Relaxed point defects in Cs2SmLaS4 (Pmma)

Each is one defect in a periodic cell, named by the atoms that it adds and removes. Nearby atoms may have rearranged, and its site needn't be the most stable one. Unless it was free, the lattice is the bulk crystal's, which may come from another functional.

S in place of one La atom (Cs16La7S33Sm8, charge -2, atomic moments summing to 0.6 μB), loosely relaxed in r2SCAN:
64
Lattice="0 8.5021 -7.3686 0 -8.5021 -7.3686 -16.1497 0 0" pbc="T T T"
Sm -8.064 -0.02 -14.717
S -1.654 -0.214 -12.505
S -6.559 -0.026 -12.321
Cs -12.255 0.04 -12.201
La -8.066 -2.137 -11.041
La -0.008 -2.007 -11.042
La -8.073 2.098 -11.042
Cs -3.861 0.066 -9.87
S -14.623 -4.269 -9.793
S -9.553 -4.272 -9.763
Cs -3.97 -4.23 -9.78
S -9.576 -0.019 -9.752
Cs -3.952 4.139 -9.782
S -9.575 4.227 -9.756
S -14.528 -0.175 -9.634
S -14.435 4.43 -9.535
Cs -12.1 -6.398 -8.693
Cs -12.219 2.079 -8.591
S -1.508 6.292 -8.602
S -6.571 -6.399 -8.542
S -1.523 -6.374 -8.525
Cs -12.129 -2.228 -8.536
S -6.59 -2.129 -8.54
S -1.52 -2.121 -8.535
S -6.59 2.101 -8.524
S -6.595 6.336 -8.544
Cs -12.116 6.496 -8.476
S -1.59 2.122 -8.3
Sm -16.073 -4.263 -7.388
Sm -16.144 0.037 -7.43
Sm -0.002 4.177 -7.382
Sm -8.062 -4.277 -7.347
Sm -8.09 -0.015 -7.348
Sm -8.089 4.222 -7.344
Sm -0.049 8.449 -7.33
S -14.528 -6.438 -6.461
S -9.569 -6.396 -6.18
S -9.564 -2.168 -6.168
S -14.625 -2.145 -6.186
Cs -4.077 -1.974 -6.22
S -9.589 2.105 -6.169
Cs -4.01 6.21 -6.204
S -9.555 6.371 -6.161
Cs -4.005 -6.489 -6.148
S -14.612 2.103 -6.136
S -14.646 6.4 -6.146
Cs -3.995 2.097 -6.007
S -1.847 -4.037 -5.175
S -6.542 -4.273 -4.949
S -1.491 -0.064 -4.89
Cs -12.155 -0.047 -4.935
S -6.581 -0.024 -4.939
S -6.581 4.226 -4.938
S -1.498 4.23 -4.896
Cs -12.176 4.276 -4.941
Cs -12.251 -4.338 -4.847
S -0.196 -5.104 -4.564
La -16.052 -2.242 -3.662
La -8.076 -2.155 -3.674
La -8.07 2.102 -3.677
La -0.007 2.096 -3.669
Cs -3.968 -0.059 -2.413
S -14.623 -0.037 -2.432
S -9.556 -0.022 -2.397

S in place of one La atom (Cs16La7S33Sm8, charge -4, atomic moments summing to 0.6 μB), loosely relaxed in r2SCAN:
64
Lattice="0 8.5021 -7.3686 0 -8.5021 -7.3686 -16.1497 0 0" pbc="T T T"
S -1.792 -0.31 -12.832
S -6.56 -0.013 -12.349
Cs -12.293 0.112 -12.236
La -8.075 -2.116 -11.053
La -0.052 -1.698 -11.025
La -8.042 2.121 -11.05
S -0.972 1.096 -10.125
Cs -3.687 4.039 -9.959
S -14.644 -4.194 -9.868
Cs -3.94 0.001 -9.886
S -9.523 -4.271 -9.786
Cs -3.893 -4.17 -9.788
S -9.55 0.002 -9.768
S -9.566 4.236 -9.778
S -14.48 4.514 -9.595
S -14.156 -0.336 -9.521
Cs -12.191 -6.374 -8.758
S -1.544 -6.339 -8.658
S -1.498 6.349 -8.691
S -6.539 -6.39 -8.571
Cs -12.243 2.182 -8.631
S -6.592 6.356 -8.572
S -6.588 -2.125 -8.547
S -1.518 -2.129 -8.545
S -6.566 2.121 -8.526
Cs -12.173 6.553 -8.539
Cs -12.113 -2.437 -8.446
S -1.762 2.379 -7.905
Sm -0.024 0.182 -7.655
Sm -8.032 -4.273 -7.363
Sm -16.124 -4.236 -7.377
Sm -8.074 -0.001 -7.372
Sm -8.078 4.24 -7.382
Sm -16.105 4.388 -7.373
S -14.548 -6.379 -6.491
Cs -3.967 6.071 -6.375
S -9.531 -6.382 -6.197
S -14.602 -2.173 -6.203
S -9.521 -2.152 -6.175
Cs -3.929 -1.98 -6.208
S -9.564 2.126 -6.183
S -14.586 2.22 -6.23
S -9.546 6.392 -6.194
S -14.62 6.541 -6.164
Cs -3.816 -6.363 -6.132
Cs -4.035 2.139 -5.792
S -1.614 -4.023 -5.181
Cs -12.253 -0.019 -5.061
S -6.543 -4.266 -4.965
S -6.586 -0.021 -4.952
S -1.486 0.036 -4.964
S -6.609 4.262 -4.955
Cs -12.251 4.381 -4.938
Cs -12.358 -4.352 -4.843
S -1.48 4.413 -4.847
La -16.121 -2.203 -3.767
La -16.143 2.215 -3.764
La -8.059 -2.157 -3.686
La -8.069 2.116 -3.686
S -14.606 0.047 -2.552
Cs -3.881 -0.075 -2.409
S -9.548 -0.008 -2.427
Sm 0 0.082 -0.072
Sm -8.044 0 -0.01

S in place of one Sm atom (Cs16La8S33Sm7, charge +1), loosely relaxed in r2SCAN:
64
Lattice="0 8.5021 -7.3686 0 -8.5021 -7.3686 -16.1497 0 0" pbc="T T T"
S -1.396 -0.009 -12.801
Cs -12.197 -0.003 -12.356
S -6.562 -0.004 -12.328
La -16.071 -2.248 -11.069
La -8.117 -2.136 -11.055
La -8.118 2.127 -11.054
La -16.07 2.231 -11.071
S -9.598 -4.269 -9.759
Cs -4.108 -4.284 -9.819
S -14.716 -0.008 -9.817
S -9.612 -0.004 -9.781
Cs -4.101 -0.004 -9.821
S -9.596 4.262 -9.758
Cs -4.107 4.276 -9.816
S -14.696 -4.33 -9.721
S -14.697 4.313 -9.723
S -6.568 -6.39 -8.555
S -1.535 -2.179 -8.599
Cs -12.106 -2.139 -8.623
S -6.563 -2.133 -8.575
Cs -12.106 2.129 -8.623
S -6.564 2.127 -8.575
S -1.536 2.165 -8.6
S -6.573 6.382 -8.555
Cs -12.166 -6.428 -8.537
Cs -12.166 6.416 -8.539
S -1.395 -6.841 -8.322
S -1.391 6.805 -8.322
Sm -0.094 -0.003 -7.452
Sm -8.086 -4.26 -7.377
Sm -8.072 -0.004 -7.389
Sm -8.086 4.252 -7.373
S -0.549 8.494 -7.362
Sm -16.053 -4.205 -7.259
Sm -16.054 4.197 -7.257
S -9.578 -6.373 -6.191
S -14.676 -2.071 -6.246
S -9.551 -2.129 -6.224
Cs -4.062 -2.126 -6.17
S -14.674 2.055 -6.243
S -9.55 2.121 -6.22
Cs -4.063 2.118 -6.169
S -9.578 6.368 -6.192
Cs -4.14 -6.344 -6.136
Cs -4.134 6.331 -6.133
S -14.55 -6.103 -6.037
S -14.543 6.084 -6.032
S -6.566 -4.255 -4.957
Cs -12.044 -0.008 -5.036
S -6.572 -0.003 -4.974
S -1.557 -0.006 -4.963
S -6.566 4.247 -4.957
S -1.532 -4.207 -4.942
Cs -12.053 -4.137 -4.868
Cs -12.052 4.12 -4.862
S -1.536 4.194 -4.942
La -8.102 -2.125 -3.694
La -16.058 -2.033 -3.739
La -16.058 2.02 -3.742
La -8.099 2.118 -3.691
S -14.495 -0.006 -2.69
Cs -4.155 -0.01 -2.506
S -9.596 -0.003 -2.41
Sm -8.113 -0.002 0

S in place of one Sm atom (Cs16La8S33Sm7, charge +3), loosely relaxed in r2SCAN:
64
Lattice="0 8.5021 -7.3686 0 -8.5021 -7.3686 -16.1497 0 0" pbc="T T T"
S -1.403 0.299 -12.74
Cs -12.018 -0.032 -12.326
S -6.541 -0.011 -12.343
La -0.042 -2.223 -11.099
La -8.064 -2.145 -11.063
La -8.09 2.112 -11.051
La -0.017 2.224 -10.928
S -14.748 -0.057 -9.889
S -9.588 -4.264 -9.787
Cs -4.165 -4.289 -9.818
S -14.704 -4.187 -9.777
S -9.585 -0.025 -9.79
Cs -4.202 -0.022 -9.829
S -9.597 4.239 -9.764
Cs -4.154 4.243 -9.814
S -14.608 4.151 -9.724
S -1.548 -2.115 -8.652
Cs -12.045 -6.377 -8.612
S -6.571 -6.398 -8.553
Cs -12.047 -2.126 -8.609
S -6.57 -2.15 -8.552
S -1.579 2.006 -8.581
Cs -12.03 2.062 -8.597
S -6.569 2.112 -8.56
Cs -12.081 6.377 -8.558
S -6.551 6.369 -8.55
S -1.389 -6.476 -8.246
S -0.808 6.476 -7.979
Sm -8.085 -4.263 -7.373
Sm -0.001 -0.073 -7.368
Sm -8.065 -0.018 -7.371
Sm -8.063 4.24 -7.37
Sm -8.079 8.484 -7.371
Sm -0.043 -3.993 -7.338
Sm -0.034 3.877 -7.312
S -0.22 -7.695 -7.028
S -15.269 6.445 -6.712
S -14.863 -6.427 -6.298
S -9.59 -6.4 -6.186
S -9.556 -2.152 -6.204
S -14.619 -2.133 -6.187
S -14.6 1.995 -6.19
S -9.546 2.123 -6.202
S -9.581 6.361 -6.185
Cs -4.084 6.351 -6.182
Cs -4.219 -6.275 -6.121
Cs -4.093 -2.116 -6.133
Cs -4.111 2.064 -6.124
Cs -11.967 -0.032 -4.99
S -6.534 4.245 -4.969
Cs -11.985 -4.251 -4.909
S -6.582 -4.252 -4.948
S -1.451 -4.182 -4.919
S -1.434 -0.065 -4.896
S -6.561 -0.022 -4.949
S -1.506 4.124 -4.909
Cs -11.995 4.202 -4.942
La -8.093 -2.135 -3.678
La -16.001 2.018 -3.684
La -8.072 2.113 -3.692
La -15.965 -2.085 -3.593
S -14.449 0.03 -2.606
S -9.583 -0.006 -2.397
Cs -4.135 -0.027 -2.431

S in place of one Sm atom (Cs16La8S33Sm7, charge -1), loosely relaxed in r2SCAN:
64
Lattice="0 8.5021 -7.3686 0 -8.5021 -7.3686 -16.1497 0 0" pbc="T T T"
S -1.563 0.244 -12.493
Cs -12.211 -0.008 -12.371
S -6.564 -0.004 -12.334
La -16.066 -2.192 -11.103
La -8.069 -2.14 -11.055
La -8.105 2.118 -11.052
La -16 2.245 -11.06
Cs -4.04 4.099 -9.913
S -14.647 -4.268 -9.756
S -9.569 -4.275 -9.771
Cs -4.032 -4.279 -9.804
S -14.627 -0.017 -9.805
S -9.584 -0.018 -9.775
Cs -4.035 -0.035 -9.835
S -14.557 4.294 -9.704
S -9.56 4.263 -9.744
S -1.643 5.996 -8.727
Cs -12.098 -2.151 -8.61
S -1.485 -2.157 -8.586
S -6.537 -2.148 -8.563
Cs -12.101 2.129 -8.586
S -6.564 2.103 -8.564
S -1.49 2.051 -8.608
S -6.551 6.372 -8.553
Cs -12.184 -6.426 -8.539
S -6.565 -6.397 -8.548
Cs -12.187 6.456 -8.508
S -1.519 -6.399 -8.27
Sm -8.072 -4.265 -7.381
Sm -8.029 -0.017 -7.385
Sm -0.017 -0.003 -7.406
Sm -16.146 4.274 -7.356
Sm -8.038 4.258 -7.371
Sm -8.087 8.485 -7.376
S -1.352 -8.263 -7.251
Sm -15.994 -4.178 -7.243
S -9.565 -6.381 -6.192
S -14.622 -2.052 -6.202
S -9.51 -2.125 -6.213
S -14.668 2.069 -6.22
S -9.494 2.116 -6.212
Cs -3.997 2.138 -6.18
S -9.554 6.357 -6.177
Cs -3.976 6.386 -6.214
Cs -4.139 -6.299 -6.125
Cs -3.988 -2.134 -6.14
S -14.437 -6.036 -6.002
S -14.529 6.07 -6.022
Cs -12.058 0.006 -5.069
S -6.595 -4.251 -4.969
S -1.47 -4.221 -4.978
S -6.523 -0.005 -4.965
S -6.526 4.252 -4.959
S -1.534 0.021 -4.945
Cs -12.075 4.092 -4.865
S -1.529 4.219 -4.904
Cs -12.045 -4.056 -4.816
La -8.052 -2.117 -3.673
La -16.031 2.042 -3.718
La -8.043 2.113 -3.685
La -16.113 -2.067 -3.586
S -14.444 0.024 -2.719
Cs -3.97 -0.065 -2.388
S -9.574 0.002 -2.421

S in place of one Sm atom (Cs16La8S33Sm7, charge -3), relaxed in r2SCAN:
64
Lattice="0 8.5021 -7.3686 0 -8.5021 -7.3686 -16.1497 0 0" pbc="T T T"
S -0.715 -0.011 -13.141
Cs -12.302 -0.003 -12.433
S -6.555 -0.001 -12.319
S -2.066 0.004 -11.579
La -16.12 -2.093 -11.206
La -16.118 2.089 -11.208
La -8.087 -2.12 -11.073
La -8.087 2.117 -11.072
Cs -3.957 -4.047 -9.944
Cs -3.957 4.037 -9.948
S -9.548 -4.28 -9.784
S -14.594 -4.238 -9.832
S -14.588 -0.002 -9.829
S -9.6 -0.002 -9.787
S -14.594 4.231 -9.83
S -9.548 4.276 -9.783
Cs -4.143 -0.004 -9.365
S -1.627 -6.063 -8.798
S -1.636 6.054 -8.797
Cs -12.239 -6.438 -8.588
S -6.556 -6.38 -8.569
Cs -12.173 -2.17 -8.633
S -1.474 -2.107 -8.557
S -1.474 2.101 -8.557
Cs -12.172 2.165 -8.636
Cs -12.241 6.433 -8.588
S -6.554 6.376 -8.569
S -6.622 -2.143 -8.549
S -6.62 2.138 -8.549
Sm -16.115 -4.281 -7.432
Sm -8.065 -4.277 -7.38
Sm -16.147 -0.003 -7.421
Sm -8.085 -0.001 -7.374
Sm -16.116 4.278 -7.433
Sm -8.063 4.272 -7.38
Cs -3.857 -6.463 -6.279
S -14.642 -2.081 -6.258
S -14.641 2.078 -6.262
Cs -3.855 6.46 -6.276
S -9.557 -6.388 -6.204
S -9.526 -2.128 -6.206
S -9.527 2.125 -6.207
S -9.556 6.383 -6.205
S -14.391 -5.983 -6.08
Cs -3.938 -2.207 -6.129
Cs -3.939 2.202 -6.131
S -14.394 5.979 -6.082
Cs -12.134 -0.001 -5.125
S -6.556 -4.285 -4.989
S -1.516 -4.298 -5.046
S -6.511 -0.003 -4.996
S -1.549 -0.003 -5.004
S -6.556 4.282 -4.988
S -1.516 4.29 -5.043
Cs -12.116 4.038 -4.853
Cs -12.117 -4.037 -4.849
La -16.124 -2.114 -3.671
La -8.023 -2.124 -3.703
La -16.118 2.106 -3.678
La -8.023 2.119 -3.705
S -14.453 -0.004 -2.791
S -9.531 -0.002 -2.437
Cs -3.822 -0.002 -2.411
Sm -8.05 -0.002 -0.011

S in place of one Sm atom (Cs16La8S33Sm7, charge -5), relaxed in r2SCAN:
64
Lattice="0 8.5021 -7.3686 0 -8.5021 -7.3686 -16.1497 0 0" pbc="T T T"
S -15.483 -0.001 -13.173
Cs -12.371 -0.001 -12.399
S -6.642 -0.002 -12.325
S -2.23 -0.004 -11.725
La -16.13 -1.939 -11.408
La -16.129 1.934 -11.407
La -8.122 -2.125 -11.064
La -8.121 2.121 -11.062
Cs -3.902 -3.96 -9.993
Cs -3.905 3.958 -9.993
S -14.63 -4.236 -9.857
S -14.63 4.23 -9.858
S -9.556 -4.287 -9.763
S -9.609 -0.003 -9.757
S -9.557 4.282 -9.763
S -14.548 -0.003 -9.697
Cs -4.078 -0.001 -9.29
S -1.669 -6.046 -8.782
S -1.669 6.04 -8.784
S -6.596 -6.39 -8.563
Cs -12.26 -2.232 -8.588
S -6.651 -2.159 -8.553
S -1.504 -2.08 -8.569
S -1.501 2.075 -8.57
Cs -12.259 2.225 -8.588
S -6.646 2.155 -8.554
S -6.598 6.385 -8.562
Cs -12.347 -6.488 -8.542
Cs -12.346 6.48 -8.544
Sm -16.111 -4.195 -7.462
Sm -0.027 -0.005 -7.454
Sm -16.11 4.191 -7.461
Sm -8.088 -4.278 -7.371
Sm -8.073 0 -7.379
Sm -8.089 4.271 -7.374
Sm -8.105 8.501 -7.368
Cs -3.892 -6.437 -6.269
Cs -3.891 6.431 -6.269
S -9.587 -6.371 -6.194
S -9.516 -2.109 -6.205
S -14.681 -2.004 -6.227
S -14.683 1.998 -6.227
S -9.518 2.107 -6.203
S -9.584 6.365 -6.197
S -14.238 -5.583 -6.115
Cs -3.934 -2.215 -6.137
Cs -3.935 2.208 -6.139
S -14.239 5.581 -6.115
Cs -12.193 -0.001 -5.167
S -1.542 -4.28 -5.086
S -1.542 4.273 -5.087
S -6.59 -4.281 -4.978
S -6.531 -0.002 -4.974
S -1.627 -0.002 -4.96
S -6.592 4.276 -4.98
Cs -12.12 -3.838 -4.715
Cs -12.121 3.835 -4.717
La -8.039 -2.125 -3.692
La -0.009 -2.14 -3.682
La -8.04 2.12 -3.692
La -0.011 2.135 -3.681
S -14.481 -0.003 -2.829
S -9.56 -0.002 -2.448
Cs -3.809 -0.002 -2.347

S in place of one Sm atom (Cs16La8S33Sm7, charge +2, atomic moments summing to 0.7 μB), loosely relaxed in r2SCAN:
64
Lattice="0 8.5021 -7.3686 0 -8.5021 -7.3686 -16.1497 0 0" pbc="T T T"
Cs -12.043 -0.016 -12.305
S -6.57 -0.027 -12.326
S -1.756 0.023 -12.089
La -0.147 -2.122 -11.128
La -8.062 -2.163 -11.048
La -8.074 2.111 -11.045
La -0.141 2.078 -11.035
S -14.689 -0.047 -9.87
S -9.583 -4.284 -9.77
Cs -4.12 -4.262 -9.812
S -14.674 -4.178 -9.796
S -9.575 -0.029 -9.781
S -14.646 4.11 -9.797
S -9.596 4.238 -9.762
Cs -4.12 4.214 -9.81
Cs -4.177 -0.028 -9.723
Cs -12.054 -6.388 -8.622
Cs -12.066 -2.134 -8.617
S -1.548 -2.092 -8.581
Cs -12.062 2.069 -8.62
Cs -12.123 6.353 -8.556
S -6.548 -6.413 -8.54
S -6.586 -2.169 -8.535
S -1.575 2.043 -8.547
S -6.589 2.119 -8.538
S -6.547 6.359 -8.541
S -1.383 -6.324 -8.4
S -0.902 6.516 -8.047
Sm -8.067 -4.284 -7.36
Sm -16.147 -3.966 -7.377
Sm -16.139 -0.032 -7.377
Sm -8.063 -0.029 -7.355
Sm -0.007 3.933 -7.373
Sm -8.069 4.235 -7.358
Sm -8.072 8.474 -7.364
S -0.101 -7.533 -7.309
S -15.374 6.557 -6.758
S -14.817 -6.373 -6.371
S -9.589 -6.408 -6.178
S -9.544 -2.172 -6.19
S -14.585 -2.098 -6.194
S -14.564 2.053 -6.216
S -9.541 2.115 -6.186
Cs -4.038 6.336 -6.152
S -9.593 6.359 -6.173
Cs -4.096 -6.37 -6.108
Cs -4.062 -2.13 -6.124
Cs -4.071 2.062 -6.111
S -1.461 -4.178 -4.961
Cs -11.963 -0.032 -5.03
S -6.54 4.233 -4.957
S -6.55 -4.279 -4.948
Cs -12.018 -4.249 -4.914
S -6.547 -0.031 -4.935
S -1.448 -0.048 -4.9
S -1.497 4.102 -4.94
Cs -12.001 4.188 -4.912
La -8.07 -2.156 -3.673
La -15.985 2.053 -3.715
La -8.056 2.104 -3.676
La -15.983 -2.1 -3.624
S -14.383 0.009 -2.687
S -9.574 -0.028 -2.4
Cs -4.073 -0.029 -2.412

S in place of one Sm atom (Cs16La8S33Sm7, charge -2, atomic moments summing to 0.6 μB), loosely relaxed in r2SCAN:
64
Lattice="0 8.5021 -7.3686 0 -8.5021 -7.3686 -16.1497 0 0" pbc="T T T"
S -0.24 -0.002 -13.178
Cs -12.23 -0.002 -12.361
S -6.543 -0.002 -12.343
S -1.89 -0.002 -11.948
La -16.071 -2.135 -11.086
La -8.092 -2.118 -11.083
La -16.07 2.13 -11.086
La -8.093 2.113 -11.082
Cs -4.001 -4.09 -9.937
Cs -4.001 4.086 -9.937
S -9.562 -4.274 -9.794
S -14.585 -4.246 -9.789
S -14.572 -0.002 -9.754
S -9.603 -0.003 -9.791
S -14.585 4.241 -9.789
S -9.563 4.27 -9.795
Cs -4.102 -0.002 -9.621
S -1.64 -6.08 -8.74
S -1.64 6.075 -8.74
Cs -12.21 -6.449 -8.594
S -6.578 -6.376 -8.583
Cs -12.141 -2.17 -8.594
S -6.604 -2.129 -8.566
S -1.493 -2.082 -8.574
S -6.603 2.125 -8.567
S -1.493 2.076 -8.574
Cs -12.142 2.166 -8.594
Cs -12.21 6.444 -8.594
S -6.579 6.372 -8.583
Sm -8.074 -4.265 -7.39
Sm -0.029 -4.271 -7.411
Sm -16.14 -0.003 -7.371
Sm -8.073 -0.002 -7.383
Sm -8.074 4.26 -7.391
Sm -0.028 4.266 -7.412
Cs -3.973 -6.372 -6.287
Cs -3.973 6.367 -6.287
S -9.575 -6.384 -6.214
S -14.666 -2.116 -6.232
S -9.539 -2.129 -6.217
S -14.667 2.111 -6.232
S -9.539 2.124 -6.217
S -9.574 6.379 -6.215
S -14.46 -6.065 -6.079
Cs -3.969 -2.175 -6.146
Cs -3.969 2.171 -6.146
S -14.46 6.06 -6.079
Cs -12.131 -0.002 -5.114
S -6.569 -4.278 -4.997
S -1.51 -4.316 -5.004
S -6.518 -0.003 -4.997
S -1.546 -0.002 -4.978
S -6.569 4.274 -4.998
S -1.509 4.31 -5.004
Cs -12.106 -4.094 -4.876
Cs -12.106 4.088 -4.876
La -8.041 -2.117 -3.718
La -8.041 2.112 -3.717
La -16.133 -2.103 -3.638
La -16.132 2.098 -3.637
S -14.469 -0.003 -2.76
S -9.557 -0.002 -2.442
Cs -3.871 -0.003 -2.399
Sm -8.067 -0.002 -0.024

S in place of one Sm atom (Cs16La8S33Sm7, charge -4, atomic moments summing to 0.6 μB), loosely relaxed in r2SCAN:
64
Lattice="0 8.5021 -7.3686 0 -8.5021 -7.3686 -16.1497 0 0" pbc="T T T"
S -0.15 -0.002 -13.236
Cs -12.463 -0.003 -12.499
S -6.597 -0.003 -12.321
S -2.176 -0.002 -11.605
La -0.025 -2.014 -11.282
La -0.024 2.009 -11.282
La -8.107 -2.122 -11.072
La -8.107 2.117 -11.071
Cs -3.939 -4 -9.964
Cs -3.939 3.995 -9.964
S -9.551 -4.285 -9.772
S -14.603 -4.235 -9.836
S -14.571 -0.002 -9.783
S -9.61 -0.003 -9.778
S -14.601 4.23 -9.836
S -9.553 4.28 -9.771
Cs -4.106 -0.002 -9.246
S -1.646 -6.05 -8.797
S -1.646 6.045 -8.797
Cs -12.259 -6.429 -8.585
S -6.572 -6.386 -8.566
Cs -12.206 -2.185 -8.631
S -6.64 -2.157 -8.552
S -1.481 -2.099 -8.552
S -1.48 2.093 -8.552
Cs -12.205 2.179 -8.631
S -6.639 2.152 -8.551
Cs -12.259 6.425 -8.585
S -6.571 6.381 -8.566
Sm -16.106 -4.254 -7.443
Sm -8.073 -4.28 -7.374
Sm -8.076 -0.003 -7.382
Sm 0.002 -0.003 -7.433
Sm -16.106 4.25 -7.445
Sm -8.073 4.275 -7.375
Sm -8.075 8.499 -7.367
Cs -3.853 -6.461 -6.268
Cs -3.853 6.456 -6.269
S -9.581 -6.383 -6.202
S -14.643 -2.052 -6.245
S -9.519 -2.12 -6.207
S -14.643 2.047 -6.246
S -9.519 2.115 -6.208
S -9.582 6.377 -6.202
S -14.316 -5.826 -6.083
Cs -3.933 -2.216 -6.123
Cs -3.934 2.211 -6.124
S -14.316 5.821 -6.083
S -1.525 -4.277 -5.06
Cs -12.145 -0.003 -5.144
S -1.525 4.273 -5.062
S -6.567 -4.286 -4.986
S -6.512 -0.003 -4.989
S -1.566 -0.002 -4.986
S -6.568 4.282 -4.986
Cs -12.109 -3.958 -4.794
Cs -12.109 3.953 -4.793
La -16.123 -2.131 -3.671
La -8.024 -2.13 -3.701
La -16.124 2.128 -3.672
La -8.023 2.124 -3.702
S -14.449 -0.002 -2.795
S -9.535 -0.002 -2.447
Cs -3.817 -0.003 -2.382

Cs in place of one S atom (Cs17La8S31Sm8, charge +1, atomic moments summing to 0.8 μB), relaxed in r2SCAN:
64
Lattice="0 8.5021 -7.3686 0 -8.5021 -7.3686 -16.1497 0 0" pbc="T T T"
S -6.552 0.014 -12.351
S -1.366 0.117 -12.448
Cs -11.878 -0.182 -12.164
La -16.093 -2.037 -11.129
La -8.03 -2.121 -11.039
La -8.054 2.118 -11.042
La -0.366 2.124 -10.598
Cs -4.03 -4.261 -9.809
S -9.57 -4.231 -9.788
S -9.552 -0.002 -9.752
S -14.647 0.122 -9.824
Cs -4.116 0.056 -9.847
S -14.646 4.124 -9.822
S -9.547 4.248 -9.757
Cs -4.115 4.188 -9.847
S -14.623 -4.21 -9.722
Cs -11.92 -6.378 -8.795
S -1.648 -1.893 -8.678
S -1.648 6.138 -8.679
Cs -12.112 -2.084 -8.592
Cs -12.099 2.123 -8.572
Cs -12.112 6.329 -8.591
S -6.577 -6.379 -8.537
S -6.551 -2.133 -8.532
S -6.571 2.123 -8.526
S -6.551 6.378 -8.531
S -1.299 -6.38 -8.428
S -1.655 2.123 -8.252
Sm -0.264 -3.839 -7.622
Sm -0.265 8.084 -7.621
Sm -8.061 -4.247 -7.375
Sm -8.053 0.003 -7.352
Sm -8.053 4.242 -7.351
Sm -8.061 8.492 -7.376
Sm -16.12 0.036 -7.275
Sm -16.121 4.209 -7.275
S -14.604 -2.232 -6.25
S -9.647 -6.379 -6.179
Cs -4 -6.379 -6.194
S -9.541 -2.119 -6.181
S -9.556 2.123 -6.171
S -9.54 6.364 -6.181
S -14.606 6.477 -6.248
Cs -14.601 -6.38 -6.112
Cs -4.02 -2.111 -6.111
S -14.573 2.123 -6.143
Cs -4.02 6.357 -6.111
Cs -4.054 2.123 -5.994
S -1.368 -4.374 -5.082
S -6.557 -4.271 -4.978
Cs -12.117 -0.017 -4.945
S -6.547 -0.008 -4.945
S -1.472 -0.027 -4.896
Cs -12.117 4.263 -4.946
S -6.55 4.255 -4.941
S -1.475 4.274 -4.898
Cs -11.883 -4.075 -4.798
La -16.092 -2.222 -3.764
La -8.029 -2.126 -3.671
La -16.087 2.125 -3.654
La -8.056 2.12 -3.681
S -14.627 -0.046 -2.355
S -9.575 -0.025 -2.417
Cs -4.032 0.004 -2.442

Cs in place of one S atom (Cs17La8S31Sm8, charge +3), relaxed in r2SCAN:
64
Lattice="0 8.5021 -7.3686 0 -8.5021 -7.3686 -16.1497 0 0" pbc="T T T"
S -6.566 0.021 -12.351
S -1.35 0.114 -12.443
Cs -11.846 -0.162 -12.174
La -16.09 -2.042 -11.132
La -8.084 2.126 -11.056
La -8.036 -2.118 -11.049
La -0.343 2.128 -10.65
Cs -4.117 -4.259 -9.822
S -9.561 -4.229 -9.796
S -9.565 -0.004 -9.758
S -14.675 0.125 -9.829
Cs -4.198 0.055 -9.849
S -14.672 4.124 -9.825
Cs -4.197 4.191 -9.85
S -9.562 4.256 -9.759
S -14.662 -4.217 -9.65
Cs -11.84 -6.377 -8.836
S -1.624 -1.849 -8.695
S -1.628 6.097 -8.693
Cs -12.056 -2.1 -8.582
Cs -12.054 2.125 -8.57
Cs -12.056 6.347 -8.582
S -6.584 -6.378 -8.54
S -6.561 -2.131 -8.538
S -6.593 2.124 -8.541
S -6.56 6.378 -8.537
S -1.349 -6.378 -8.417
S -1.606 2.124 -8.284
Sm -0.352 -3.846 -7.631
Sm -0.356 8.094 -7.63
Sm -8.066 -4.245 -7.375
Sm -8.064 0.004 -7.354
Sm -8.064 4.244 -7.354
Sm -8.065 8.493 -7.375
Sm -16.101 0.055 -7.27
Sm -16.101 4.192 -7.27
Cs -14.532 -6.381 -6.291
S -14.689 -2.223 -6.28
S -14.689 6.471 -6.284
S -9.669 -6.378 -6.199
Cs -4.089 -6.378 -6.176
S -9.554 -2.12 -6.184
S -9.568 2.124 -6.169
S -9.554 6.367 -6.184
Cs -4.098 -2.11 -6.116
S -14.614 2.123 -6.125
Cs -4.098 6.356 -6.115
Cs -4.105 2.124 -6.044
S -1.356 -4.373 -5.081
S -6.568 -4.272 -4.981
S -6.543 -0.008 -4.955
S -6.547 4.258 -4.951
Cs -12.032 -0.017 -4.939
S -1.421 -0.029 -4.905
Cs -12.034 4.265 -4.94
S -1.426 4.277 -4.908
Cs -11.85 -4.094 -4.806
La -16.1 -2.225 -3.765
La -8.034 -2.127 -3.681
La -8.044 2.121 -3.694
La -16.109 2.126 -3.607
Cs -4.12 0.005 -2.453
S -9.565 -0.025 -2.425
S -14.67 -0.043 -2.286
